Relaxed surfaces of Fe2SiO4 (R-3)

Miller indices refer to the conventional cell with roughly a = 14.1 Å, c = 9.4 Å. A slab's termination, or an adsorbate's site, needn't be the most stable one. Unless it was free, the lattice is the bulk crystal's, which may come from another functional.

A (11-20) slab (24 Fe, 48 O and 12 Si atoms), relaxed in r2SCAN+U with the first 42 atoms held:
84
Lattice="8.7335 0 0 3.5487 8.9657 0 0 0 28.5122" pbc="T T F"
Fe 5.755 3.817 10.132
Fe 4.451 0.802 10.212
Si 6.963 6.75 10.195
O 11.33 6.668 10.413
O 5.739 5.771 10.63
O 4.174 2.728 10.651
O 8.819 0.749 10.822
O 1.67 3.578 10.753
O 8.355 6.14 10.804
O 6.761 8.275 10.75
O 7.275 2.905 11.084
O 6.196 0.424 11.169
Fe 9.779 7.393 11.422
Si 7.486 1.358 11.541
Fe 8.684 4.295 11.471
Si 2.957 3.151 11.661
Fe 4.053 6.128 11.668
Fe 1.73 0.209 11.798
O 2.561 1.862 12.588
O 3.447 4.421 12.553
O 4.561 7.642 12.854
O 7.721 1.324 13.161
O 9.721 7.103 13.426
O 8.836 4.545 13.461
Fe 10.553 8.757 14.217
Fe 8.229 2.838 14.346
Si 9.325 5.815 14.353
Fe 3.598 4.671 14.543
Si 4.796 7.607 14.473
Fe 2.503 1.573 14.592
O 6.086 8.542 14.845
O 5.007 6.06 14.93
O 3.927 2.825 15.21
O 3.464 8.217 15.192
O 5.521 0.691 15.264
O 10.612 5.388 15.261
O 6.543 3.195 15.384
O 8.108 6.238 15.363
O 0.952 2.298 15.601
Si 5.319 2.216 15.819
Fe 7.831 8.164 15.802
Fe 6.527 5.149 15.882
O 7.022 3.439 5.912
O 3.573 2.602 6.518
Fe 5.204 3.496 6.498
O 6.338 8.943 6.45
Si 3.301 1.233 7.308
Si 7.58 3.174 7.397
Fe 5.726 7.535 7.49
O 7.835 1.562 7.708
Fe 6.424 0.259 7.784
O 8.92 4.003 7.852
Fe 8.835 5.901 7.98
O 10.193 7.302 8.091
O 4.647 0.775 8.192
O 3.1 5.195 8.249
O 6.26 3.673 8.262
O 4.033 7.72 8.404
O 2.211 1.612 8.502
O 7.143 6.716 8.561
Fe 2.152 3.587 8.697
Si 2.845 6.67 8.796
Fe 0.502 0.763 8.909
Fe 11.774 8.203 17.103
Si 9.435 2.296 17.218
Fe 10.127 5.377 17.316
O 5.138 2.248 17.453
O 10.068 7.352 17.515
O 8.249 1.244 17.61
O 9.177 3.77 17.764
O 6.018 5.287 17.75
O 7.631 8.19 17.822
O 2.087 1.665 17.925
Fe 3.447 3.063 18.036
O 3.359 4.961 18.16
Fe 5.855 8.707 18.23
O 4.445 7.402 18.303
Fe 6.555 1.429 18.524
Si 4.699 5.791 18.615
Si 8.976 7.731 18.708
Fe 7.074 5.465 19.514
O 8.703 6.364 19.499
O 5.94 0.022 19.564
O 5.256 5.525 20.1

A (11-20) slab (24 Fe, 48 O and 12 Si atoms), relaxed in r2SCAN+U with the first 21 atoms held:
84
Lattice="8.7335 0 0 3.5487 8.9657 0 0 0 28.5122" pbc="T T F"
O 7.022 3.439 5.912
O 3.573 2.602 6.518
Fe 5.204 3.496 6.498
O 6.338 8.943 6.45
Si 3.301 1.233 7.308
Si 7.58 3.174 7.397
Fe 5.726 7.535 7.49
O 7.835 1.562 7.708
Fe 6.424 0.259 7.784
O 8.92 4.003 7.852
Fe 8.835 5.901 7.98
O 10.193 7.302 8.091
O 4.647 0.775 8.192
O 3.1 5.195 8.249
O 6.26 3.673 8.262
O 4.033 7.72 8.404
O 2.211 1.612 8.502
O 7.143 6.716 8.561
Fe 2.152 3.587 8.697
Si 2.845 6.67 8.796
Fe 0.502 0.763 8.909
Fe 5.697 3.783 10.097
Fe 4.361 0.821 10.193
Si 6.957 6.719 10.21
O 11.355 6.706 10.415
O 5.733 5.758 10.642
O 4.144 2.72 10.711
O 1.658 3.553 10.714
O 6.74 8.252 10.723
O 8.791 0.751 10.826
O 8.373 6.128 10.773
O 6.163 0.398 11.095
O 7.24 2.893 11.078
Fe 8.677 4.26 11.418
Fe 9.806 7.372 11.445
Si 7.429 1.342 11.512
Si 2.893 3.141 11.687
Fe 4.044 6.064 11.685
Fe 1.699 0.176 11.786
O 2.5 1.841 12.604
O 3.37 4.402 12.602
O 4.527 7.622 12.823
O 7.62 1.288 13.136
O 8.788 4.526 13.426
O 9.644 7.079 13.43
Fe 10.39 8.78 14.188
Fe 8.02 2.884 14.259
Si 9.227 5.79 14.356
Si 4.687 7.579 14.452
Fe 2.251 1.55 14.574
Fe 3.386 4.71 14.597
O 4.852 6.035 14.91
O 5.938 8.529 14.895
O 3.31 8.178 15.106
O 5.301 0.716 15.177
O 6.267 3.234 15.156
O 7.933 6.224 15.267
O 3.627 2.833 15.394
O 10.426 5.381 15.374
O 9.39 2.179 15.543
Si 5.138 2.241 15.733
Fe 7.751 8.117 15.816
Fe 6.411 5.161 15.925
Fe 11.519 8.125 16.979
Si 9.167 2.248 17.162
O 5.076 2.264 17.374
Fe 9.83 5.357 17.426
O 9.767 7.374 17.424
O 8.043 1.152 17.607
O 8.822 3.732 17.646
Fe 3.244 3.083 17.664
O 5.776 5.29 17.717
O 1.861 1.696 17.838
O 7.353 8.179 17.818
O 3.123 4.957 18.072
O 4.186 7.397 18.242
Fe 5.567 8.738 18.169
Fe 6.345 1.363 18.513
Si 4.442 5.793 18.563
Si 8.711 7.718 18.667
O 8.496 6.281 19.369
Fe 6.816 5.459 19.49
O 9.241 8.931 19.564
O 4.999 5.541 20.052

A (11-20) slab with H2O added as an adsorbate (24 Fe, 2 H, 49 O and 12 Si atoms), relaxed in r2SCAN+U with the first 21 atoms held:
87
Lattice="8.7335 0 0 3.5487 8.9657 0 0 0 28.5122" pbc="T T F"
O 7.022 3.439 5.912
O 3.573 2.602 6.518
Fe 5.204 3.496 6.498
O 6.338 8.943 6.45
Si 3.301 1.233 7.308
Si 7.58 3.174 7.397
Fe 5.726 7.535 7.49
O 7.835 1.562 7.708
Fe 6.424 0.259 7.784
O 8.92 4.003 7.852
Fe 8.835 5.901 7.98
O 10.193 7.302 8.091
O 4.647 0.775 8.192
O 3.1 5.195 8.249
O 6.26 3.673 8.262
O 4.033 7.72 8.404
O 2.211 1.612 8.502
O 7.143 6.716 8.561
Fe 2.152 3.587 8.697
Si 2.845 6.67 8.796
Fe 0.502 0.763 8.909
Fe 5.696 3.787 10.097
Fe 4.358 0.823 10.192
Si 6.956 6.721 10.21
O 11.355 6.705 10.416
O 5.731 5.76 10.643
O 4.144 2.723 10.705
O 1.657 3.552 10.712
O 6.739 8.253 10.723
O 8.791 0.747 10.826
O 8.373 6.13 10.77
O 6.161 0.394 11.089
O 7.238 2.889 11.073
Fe 8.673 4.26 11.405
Fe 9.806 7.37 11.449
Si 7.427 1.338 11.508
Si 2.894 3.142 11.683
Fe 4.044 6.069 11.691
Fe 1.697 0.174 11.79
O 2.506 1.84 12.598
O 3.367 4.403 12.6
O 4.531 7.622 12.833
O 7.614 1.285 13.132
O 8.774 4.531 13.412
O 9.627 7.081 13.436
Fe 8.022 2.886 14.238
Fe 10.398 8.773 14.189
Si 9.214 5.784 14.353
Si 4.688 7.579 14.465
Fe 2.307 1.534 14.572
Fe 3.401 4.696 14.599
O 4.847 6.033 14.919
O 5.95 8.52 14.907
O 3.316 8.187 15.115
O 5.323 0.704 15.196
O 6.303 3.228 15.197
O 7.934 6.2 15.291
O 3.664 2.825 15.396
O 10.423 5.365 15.358
O 9.429 2.215 15.509
Si 5.174 2.227 15.766
Fe 7.77 8.102 15.835
Fe 6.382 5.169 15.974
Fe 11.454 8.182 16.987
Si 9.2 2.183 17.117
O 5.079 2.241 17.398
Fe 9.861 5.375 17.387
O 9.739 7.357 17.431
O 8.021 1.178 17.566
Fe 3.262 3.067 17.656
O 8.916 3.679 17.694
O 5.733 5.269 17.748
O 1.888 1.646 17.798
O 7.36 8.204 17.831
O 3.091 4.931 18.087
Fe 5.554 8.685 18.13
O 4.144 7.391 18.192
Si 4.408 5.797 18.562
Fe 6.33 1.544 18.724
Si 8.704 7.725 18.689
H 8.106 3.516 18.799
O 8.424 6.306 19.402
O 7.377 3.328 19.573
O 9.299 8.922 19.56
Fe 6.75 5.452 19.684
O 4.892 5.629 20.086
H 7.87 3.083 20.366

A (11-20) slab with H2O added as an adsorbate (24 Fe, 2 H, 49 O and 12 Si atoms), relaxed in r2SCAN+U with the first 21 atoms held:
87
Lattice="8.7335 0 0 3.5487 8.9657 0 0 0 28.5122" pbc="T T F"
O 7.022 3.439 5.912
O 3.573 2.602 6.518
Fe 5.204 3.496 6.498
O 6.338 8.943 6.45
Si 3.301 1.233 7.308
Si 7.58 3.174 7.397
Fe 5.726 7.535 7.49
O 7.835 1.562 7.708
Fe 6.424 0.259 7.784
O 8.92 4.003 7.852
Fe 8.835 5.901 7.98
O 10.193 7.302 8.091
O 4.647 0.775 8.192
O 3.1 5.195 8.249
O 6.26 3.673 8.262
O 4.033 7.72 8.404
O 2.211 1.612 8.502
O 7.143 6.716 8.561
Fe 2.152 3.587 8.697
Si 2.845 6.67 8.796
Fe 0.502 0.763 8.909
Fe 5.69 3.783 10.099
Fe 4.373 0.821 10.194
Si 6.957 6.723 10.213
O 11.352 6.712 10.411
O 5.735 5.761 10.649
O 4.139 2.714 10.726
O 1.66 3.571 10.718
O 6.739 8.259 10.719
O 8.786 0.784 10.815
O 8.37 6.137 10.788
O 6.163 0.404 11.109
O 7.228 2.91 11.108
Fe 8.68 4.269 11.438
Si 7.428 1.354 11.523
Fe 9.816 7.374 11.459
Si 2.89 3.156 11.697
Fe 4.043 6.089 11.686
Fe 1.708 0.225 11.756
O 2.468 1.879 12.635
O 3.387 4.42 12.597
O 4.465 7.698 12.772
O 7.642 1.278 13.142
O 9.725 7.017 13.435
O 8.829 4.486 13.458
Fe 10.361 8.77 14.186
Fe 8.068 2.833 14.29
Si 9.26 5.763 14.383
Si 4.637 7.642 14.396
Fe 2.181 1.622 14.61
Fe 3.373 4.727 14.586
O 4.829 6.082 14.791
O 5.888 8.591 14.842
O 5.211 0.686 15.031
O 6.269 3.139 15.115
O 3.286 8.224 15.103
O 7.948 6.233 15.237
O 3.62 2.854 15.402
O 10.434 5.336 15.433
Fe 6.393 5.106 15.621
Si 5.108 2.177 15.681
O 9.397 2.27 15.699
Fe 7.651 8.143 15.768
Fe 11.756 8.172 17.054
O 5.052 2.071 17.316
Si 9.177 2.287 17.321
O 5.783 4.921 17.44
Fe 10 5.377 17.513
O 9.968 7.394 17.471
O 8.051 1.181 17.725
Fe 3.332 3.065 17.706
O 7.438 8.012 17.728
O 8.783 3.783 17.83
O 1.875 1.761 17.988
O 4.462 7.283 18.033
O 3.264 4.913 18.207
Si 4.698 5.707 18.409
Fe 6.305 1.264 18.532
Fe 5.806 8.8 18.471
Si 8.792 7.633 18.619
Fe 7.232 4.941 18.876
O 8.659 6.177 19.298
O 9.121 8.876 19.59
O 5.533 5.598 19.796
H 5.761 7.086 20.338
O 5.91 8.091 20.42
H 6.761 8.214 20.857

A (11-20) slab with H2O added as an adsorbate (24 Fe, 2 H, 49 O and 12 Si atoms), relaxed in r2SCAN+U with the first 21 atoms held:
87
Lattice="8.7335 0 0 3.5487 8.9657 0 0 0 28.5122" pbc="T T F"
O 7.022 3.439 5.912
O 3.573 2.602 6.518
Fe 5.204 3.496 6.498
O 6.338 8.943 6.45
Si 3.301 1.233 7.308
Si 7.58 3.174 7.397
Fe 5.726 7.535 7.49
O 7.835 1.562 7.708
Fe 6.424 0.259 7.784
O 8.92 4.003 7.852
Fe 8.835 5.901 7.98
O 10.193 7.302 8.091
O 4.647 0.775 8.192
O 3.1 5.195 8.249
O 6.26 3.673 8.262
O 4.033 7.72 8.404
O 2.211 1.612 8.502
O 7.143 6.716 8.561
Fe 2.152 3.587 8.697
Si 2.845 6.67 8.796
Fe 0.502 0.763 8.909
Fe 5.691 3.783 10.099
Fe 4.371 0.822 10.193
Si 6.955 6.723 10.213
O 11.35 6.711 10.41
O 5.732 5.761 10.647
O 4.14 2.714 10.726
O 1.661 3.571 10.72
O 6.735 8.259 10.718
O 8.783 0.786 10.812
O 8.367 6.138 10.792
O 6.162 0.405 11.107
O 7.226 2.911 11.112
Fe 8.68 4.27 11.439
Si 7.427 1.354 11.523
Fe 9.816 7.375 11.458
Si 2.891 3.154 11.698
Fe 4.038 6.08 11.683
Fe 1.704 0.225 11.753
O 2.47 1.876 12.634
O 3.387 4.415 12.602
O 4.445 7.697 12.759
O 7.64 1.274 13.142
O 9.739 7.014 13.433
O 8.835 4.484 13.46
Fe 10.353 8.768 14.192
Fe 8.086 2.822 14.288
Si 9.262 5.766 14.381
Si 4.631 7.64 14.38
Fe 2.202 1.614 14.614
Fe 3.363 4.719 14.592
O 4.816 6.081 14.777
O 5.899 8.578 14.803
O 5.225 0.68 15.07
O 6.28 3.136 15.101
O 3.296 8.237 15.103
O 7.941 6.242 15.219
O 3.634 2.85 15.413
O 10.429 5.341 15.44
Fe 6.393 5.1 15.575
Si 5.126 2.178 15.693
O 9.416 2.273 15.701
Fe 7.616 8.13 15.79
Fe 11.719 8.168 17.039
O 5.094 2.108 17.33
Si 9.201 2.283 17.325
O 5.798 4.951 17.408
Fe 10.003 5.384 17.529
O 9.964 7.39 17.479
O 8.079 1.174 17.732
Fe 3.352 3.061 17.709
O 7.451 8.09 17.747
O 8.8 3.776 17.841
O 1.903 1.754 17.982
O 4.456 7.291 18.043
O 3.277 4.915 18.192
Si 4.712 5.706 18.392
Fe 6.329 1.274 18.544
Fe 5.715 8.781 18.497
Si 8.786 7.658 18.627
Fe 7.246 4.935 18.849
O 8.64 6.196 19.296
O 9.168 8.878 19.608
O 5.548 5.588 19.775
H 5.81 7.065 20.347
O 5.974 8.067 20.445
H 6.861 8.167 20.809

A (11-20) slab with H2O added as an adsorbate (24 Fe, 2 H, 49 O and 12 Si atoms), relaxed in r2SCAN+U with the first 21 atoms held:
87
Lattice="8.7335 0 0 3.5487 8.9657 0 0 0 28.5122" pbc="T T F"
O 7.022 3.439 5.912
O 3.573 2.602 6.518
Fe 5.204 3.496 6.498
O 6.338 8.943 6.45
Si 3.301 1.233 7.308
Si 7.58 3.174 7.397
Fe 5.726 7.535 7.49
O 7.835 1.562 7.708
Fe 6.424 0.259 7.784
O 8.92 4.003 7.852
Fe 8.835 5.901 7.98
O 10.193 7.302 8.091
O 4.647 0.775 8.192
O 3.1 5.195 8.249
O 6.26 3.673 8.262
O 4.033 7.72 8.404
O 2.211 1.612 8.502
O 7.143 6.716 8.561
Fe 2.152 3.587 8.697
Si 2.845 6.67 8.796
Fe 0.502 0.763 8.909
Fe 5.691 3.791 10.095
Fe 4.356 0.829 10.191
Si 6.95 6.724 10.21
O 11.354 6.704 10.415
O 5.724 5.765 10.64
O 4.146 2.726 10.72
O 1.661 3.553 10.714
O 6.736 8.258 10.719
O 8.79 0.751 10.822
O 8.364 6.133 10.779
O 6.16 0.393 11.084
O 7.236 2.892 11.067
Fe 8.673 4.261 11.398
Si 7.424 1.34 11.501
Fe 9.806 7.367 11.451
Si 2.892 3.147 11.693
Fe 4.04 6.069 11.699
Fe 1.7 0.188 11.787
O 2.501 1.848 12.61
O 3.363 4.407 12.613
O 4.528 7.634 12.821
O 7.613 1.285 13.124
O 8.818 4.501 13.411
O 9.645 7.057 13.437
Fe 8.043 2.871 14.232
Fe 10.389 8.769 14.169
Si 9.221 5.765 14.357
Si 4.68 7.591 14.452
Fe 2.354 1.527 14.592
Fe 3.387 4.687 14.619
O 4.823 6.043 14.901
O 5.946 8.521 14.903
O 3.314 8.212 15.1
O 5.31 0.693 15.161
O 6.341 3.19 15.238
O 7.908 6.173 15.249
O 3.693 2.827 15.418
O 10.414 5.367 15.394
O 9.464 2.245 15.529
Si 5.196 2.196 15.794
Fe 7.786 8.077 15.815
Fe 6.349 5.152 15.93
Fe 11.418 8.17 16.956
Si 9.204 2.123 17.115
O 9.647 7.412 17.294
O 5.087 2.156 17.417
Fe 9.881 5.43 17.445
O 8.009 1.148 17.549
Fe 3.312 3.016 17.691
O 8.885 3.649 17.706
O 5.659 5.235 17.69
O 1.871 1.629 17.836
O 7.27 8.174 17.804
O 3.04 4.878 18.123
Fe 5.478 8.652 18.148
O 4.066 7.352 18.192
H 8.296 3.565 18.545
Si 4.372 5.764 18.558
Si 8.645 7.714 18.605
Fe 6.391 1.564 18.863
O 8.442 6.222 19.208
O 9.249 8.877 19.504
O 7.266 3.263 19.627
Fe 6.763 5.324 19.589
O 4.912 5.602 20.058
H 7.694 3.057 20.465

A (11-20) slab with H2O added as an adsorbate (24 Fe, 2 H, 49 O and 12 Si atoms), relaxed in r2SCAN+U with the first 21 atoms held:
87
Lattice="8.7335 0 0 3.5487 8.9657 0 0 0 28.5122" pbc="T T F"
O 7.022 3.439 5.912
O 3.573 2.602 6.518
Fe 5.204 3.496 6.498
O 6.338 8.943 6.45
Si 3.301 1.233 7.308
Si 7.58 3.174 7.397
Fe 5.726 7.535 7.49
O 7.835 1.562 7.708
Fe 6.424 0.259 7.784
O 8.92 4.003 7.852
Fe 8.835 5.901 7.98
O 10.193 7.302 8.091
O 4.647 0.775 8.192
O 3.1 5.195 8.249
O 6.26 3.673 8.262
O 4.033 7.72 8.404
O 2.211 1.612 8.502
O 7.143 6.716 8.561
Fe 2.152 3.587 8.697
Si 2.845 6.67 8.796
Fe 0.502 0.763 8.909
Fe 5.695 3.788 10.096
Fe 4.357 0.824 10.192
Si 6.955 6.721 10.21
O 11.355 6.705 10.415
O 5.731 5.761 10.644
O 4.143 2.725 10.705
O 1.655 3.551 10.712
O 6.739 8.254 10.723
O 8.79 0.748 10.825
O 8.372 6.131 10.769
O 6.16 0.395 11.088
O 7.237 2.889 11.073
Fe 8.671 4.26 11.403
Fe 9.805 7.371 11.449
Si 7.426 1.338 11.508
Si 2.893 3.142 11.683
Fe 4.043 6.07 11.692
Fe 1.697 0.176 11.79
O 2.507 1.84 12.598
O 3.364 4.404 12.6
O 4.532 7.625 12.832
O 7.613 1.284 13.131
O 8.77 4.531 13.41
O 9.624 7.081 13.434
Fe 8.025 2.883 14.237
Fe 10.395 8.773 14.19
Si 9.211 5.785 14.35
Si 4.686 7.581 14.464
Fe 2.315 1.531 14.573
Fe 3.4 4.693 14.6
O 4.842 6.034 14.913
O 5.95 8.518 14.91
O 3.315 8.191 15.113
O 5.324 0.702 15.207
O 6.306 3.225 15.198
O 7.931 6.201 15.29
O 3.668 2.823 15.403
O 10.419 5.364 15.356
O 9.436 2.215 15.507
Si 5.178 2.226 15.774
Fe 7.768 8.1 15.848
Fe 6.376 5.17 15.963
Fe 11.45 8.183 16.986
Si 9.209 2.174 17.114
O 5.089 2.247 17.407
Fe 9.861 5.37 17.383
O 9.739 7.351 17.431
O 8.026 1.172 17.56
Fe 3.265 3.06 17.662
O 8.926 3.668 17.699
O 5.712 5.273 17.732
O 1.894 1.632 17.795
O 7.363 8.189 17.847
O 3.078 4.923 18.092
Fe 5.555 8.672 18.14
O 4.133 7.389 18.192
Si 4.394 5.794 18.558
Fe 6.347 1.543 18.732
Si 8.715 7.718 18.7
H 8.155 3.48 18.826
O 8.452 6.304 19.425
O 7.44 3.282 19.611
O 9.312 8.922 19.56
Fe 6.774 5.445 19.671
O 4.902 5.62 20.07
H 7.942 3.019 20.391

A (11-20) slab with H2O added as an adsorbate (24 Fe, 2 H, 49 O and 12 Si atoms), relaxed in r2SCAN+U with the first 21 atoms held:
87
Lattice="8.7335 0 0 3.5487 8.9657 0 0 0 28.5122" pbc="T T F"
O 7.022 3.439 5.912
O 3.573 2.602 6.518
Fe 5.204 3.496 6.498
O 6.338 8.943 6.45
Si 3.301 1.233 7.308
Si 7.58 3.174 7.397
Fe 5.726 7.535 7.49
O 7.835 1.562 7.708
Fe 6.424 0.259 7.784
O 8.92 4.003 7.852
Fe 8.835 5.901 7.98
O 10.193 7.302 8.091
O 4.647 0.775 8.192
O 3.1 5.195 8.249
O 6.26 3.673 8.262
O 4.033 7.72 8.404
O 2.211 1.612 8.502
O 7.143 6.716 8.561
Fe 2.152 3.587 8.697
Si 2.845 6.67 8.796
Fe 0.502 0.763 8.909
Fe 5.689 3.785 10.094
Fe 4.359 0.826 10.192
Si 6.952 6.72 10.21
O 11.349 6.704 10.415
O 5.726 5.759 10.635
O 4.145 2.722 10.726
O 1.66 3.554 10.717
O 6.74 8.255 10.718
O 8.79 0.754 10.82
O 8.363 6.126 10.784
O 6.161 0.387 11.086
O 7.236 2.891 11.068
Fe 8.675 4.257 11.417
Si 7.424 1.339 11.5
Fe 9.804 7.358 11.461
Si 2.889 3.144 11.698
Fe 4.04 6.058 11.685
Fe 1.704 0.191 11.779
O 2.494 1.848 12.616
O 3.36 4.406 12.616
O 4.533 7.628 12.793
O 7.612 1.286 13.124
O 8.824 4.489 13.434
O 9.63 7.042 13.45
Fe 10.37 8.768 14.142
Fe 8.02 2.872 14.251
Si 9.201 5.76 14.386
Si 4.676 7.579 14.422
Fe 2.321 1.532 14.6
Fe 3.332 4.703 14.613
O 4.815 6.03 14.868
O 5.924 8.521 14.889
O 5.261 0.692 15.089
O 3.297 8.181 15.058
O 6.323 3.165 15.261
O 7.872 6.166 15.251
O 3.665 2.841 15.418
O 10.384 5.373 15.441
O 9.426 2.21 15.546
Si 5.158 2.175 15.775
Fe 7.768 8.092 15.805
Fe 6.322 5.141 15.914
Fe 11.35 8.144 16.875
Si 9.175 2.118 17.137
O 9.563 7.49 17.244
O 5.041 2.058 17.396
O 8.022 1.102 17.61
Fe 9.886 5.459 17.553
Fe 3.341 3.037 17.695
O 8.808 3.647 17.685
O 5.556 5.097 17.662
O 7.161 8.109 17.785
O 1.855 1.673 17.864
O 4.047 7.332 18.076
Fe 5.401 8.697 18.138
O 2.971 4.885 18.183
H 8.251 3.556 18.522
Si 4.339 5.773 18.527
Si 8.562 7.717 18.563
Fe 6.371 1.516 18.863
O 8.433 6.175 19.096
Fe 6.735 5.286 19.519
O 9.118 8.866 19.507
O 7.175 3.225 19.653
O 4.917 5.696 20.019
H 7.588 3.032 20.501

A (11-20) slab with H2O added as an adsorbate (24 Fe, 2 H, 49 O and 12 Si atoms), relaxed in r2SCAN+U with the first 21 atoms held:
87
Lattice="8.7335 0 0 3.5487 8.9657 0 0 0 28.5122" pbc="T T F"
O 7.022 3.439 5.912
O 3.573 2.602 6.518
Fe 5.204 3.496 6.498
O 6.338 8.943 6.45
Si 3.301 1.233 7.308
Si 7.58 3.174 7.397
Fe 5.726 7.535 7.49
O 7.835 1.562 7.708
Fe 6.424 0.259 7.784
O 8.92 4.003 7.852
Fe 8.835 5.901 7.98
O 10.193 7.302 8.091
O 4.647 0.775 8.192
O 3.1 5.195 8.249
O 6.26 3.673 8.262
O 4.033 7.72 8.404
O 2.211 1.612 8.502
O 7.143 6.716 8.561
Fe 2.152 3.587 8.697
Si 2.845 6.67 8.796
Fe 0.502 0.763 8.909
Fe 5.696 3.784 10.097
Fe 4.351 0.822 10.192
Si 6.952 6.72 10.209
O 11.357 6.704 10.416
O 5.729 5.759 10.644
O 4.143 2.722 10.709
O 1.654 3.548 10.71
O 6.734 8.252 10.725
O 8.794 0.738 10.826
O 8.37 6.13 10.766
O 6.16 0.392 11.081
O 7.239 2.882 11.072
Fe 8.669 4.26 11.394
Fe 9.804 7.37 11.444
Si 7.428 1.33 11.504
Si 2.89 3.141 11.683
Fe 4.043 6.075 11.698
Fe 1.694 0.167 11.807
O 2.501 1.841 12.601
O 3.36 4.404 12.598
O 4.541 7.614 12.859
O 7.618 1.27 13.128
O 8.77 4.536 13.401
O 9.625 7.086 13.428
Fe 8.053 2.871 14.208
Fe 10.407 8.763 14.202
Si 9.213 5.788 14.342
Si 4.691 7.575 14.493
Fe 2.341 1.517 14.578
Fe 3.413 4.691 14.595
O 5.957 8.514 14.933
O 4.846 6.03 14.953
O 3.321 8.191 15.14
O 5.344 0.698 15.223
O 6.327 3.227 15.171
O 10.43 5.368 15.337
O 7.942 6.198 15.291
O 3.69 2.821 15.389
O 9.456 2.227 15.497
Si 5.202 2.23 15.761
Fe 7.774 8.085 15.864
Fe 6.387 5.136 15.979
Fe 11.456 8.212 17.023
Si 9.224 2.2 17.103
O 5.118 2.292 17.394
Fe 9.899 5.381 17.356
O 9.752 7.35 17.455
O 8.038 1.204 17.554
Fe 3.282 3.076 17.644
O 8.94 3.697 17.681
O 1.907 1.658 17.789
O 5.779 5.351 17.755
O 7.395 8.258 17.856
O 3.13 4.948 18.054
Fe 5.577 8.696 18.142
O 4.15 7.42 18.224
Si 4.429 5.821 18.564
Fe 6.356 1.582 18.725
Si 8.729 7.75 18.717
H 8.128 3.542 18.791
O 8.416 6.364 19.468
O 7.404 3.359 19.568
O 9.357 8.952 19.56
Fe 6.761 5.479 19.712
O 4.892 5.612 20.089
H 7.898 3.112 20.358

A (11-20) slab with NH3 added as an adsorbate (24 Fe, 3 H, 1 N, 48 O and 12 Si atoms), relaxed in r2SCAN+U with the first 21 atoms held:
88
Lattice="8.7335 0 0 3.5487 8.9657 0 0 0 28.5122" pbc="T T F"
O 7.022 3.439 5.912
O 3.573 2.602 6.518
Fe 5.204 3.496 6.498
O 6.338 8.943 6.45
Si 3.301 1.233 7.308
Si 7.58 3.174 7.397
Fe 5.726 7.535 7.49
O 7.835 1.562 7.708
Fe 6.424 0.259 7.784
O 8.92 4.003 7.852
Fe 8.835 5.901 7.98
O 10.193 7.302 8.091
O 4.647 0.775 8.192
O 3.1 5.195 8.249
O 6.26 3.673 8.262
O 4.033 7.72 8.404
O 2.211 1.612 8.502
O 7.143 6.716 8.561
Fe 2.152 3.587 8.697
Si 2.845 6.67 8.796
Fe 0.502 0.763 8.909
Fe 5.696 3.779 10.103
Fe 4.369 0.825 10.194
Si 6.949 6.719 10.212
O 11.349 6.712 10.409
O 5.722 5.76 10.637
O 4.135 2.719 10.723
O 1.65 3.557 10.713
O 6.738 8.257 10.717
O 8.772 0.778 10.808
O 8.356 6.128 10.799
O 6.15 0.388 11.123
O 7.208 2.893 11.137
Fe 8.668 4.255 11.426
Si 7.418 1.334 11.534
Fe 9.81 7.357 11.462
Fe 1.7 0.22 11.738
Si 2.883 3.156 11.696
Fe 4.033 6.073 11.687
O 2.472 1.868 12.625
O 3.357 4.422 12.6
O 4.463 7.692 12.76
O 7.655 1.233 13.149
O 8.826 4.445 13.448
O 9.776 6.96 13.435
Fe 10.395 8.714 14.191
Fe 8.086 2.793 14.292
Si 9.284 5.71 14.373
Si 4.67 7.598 14.375
Fe 2.208 1.601 14.592
Fe 3.422 4.72 14.617
O 4.906 6.026 14.713
O 5.905 8.559 14.833
O 5.248 0.648 15.031
O 6.291 3.112 15.11
O 3.311 8.119 15.118
O 7.986 6.209 15.229
O 3.648 2.812 15.413
O 10.442 5.239 15.422
Fe 6.448 5.082 15.628
Si 5.14 2.14 15.679
O 9.405 2.185 15.693
Fe 7.661 8.121 15.77
Fe 11.764 8.069 17.057
O 5.099 2.035 17.316
Si 9.207 2.21 17.319
O 5.791 4.921 17.423
Fe 9.991 5.298 17.51
O 9.968 7.321 17.454
Fe 3.359 3.009 17.681
O 7.428 7.951 17.721
O 8.106 1.084 17.751
O 8.795 3.699 17.828
O 1.918 1.696 17.967
O 4.449 7.222 18.135
O 3.264 4.852 18.194
Si 4.704 5.624 18.448
Fe 6.339 1.186 18.512
Fe 5.731 8.718 18.482
Si 8.783 7.565 18.591
Fe 7.21 4.875 18.914
O 8.66 6.104 19.272
O 9.137 8.799 19.573
O 5.517 5.418 19.825
N 6.095 8.326 20.54
H 5.936 7.313 20.598
H 7.068 8.505 20.777
H 5.513 8.768 21.243
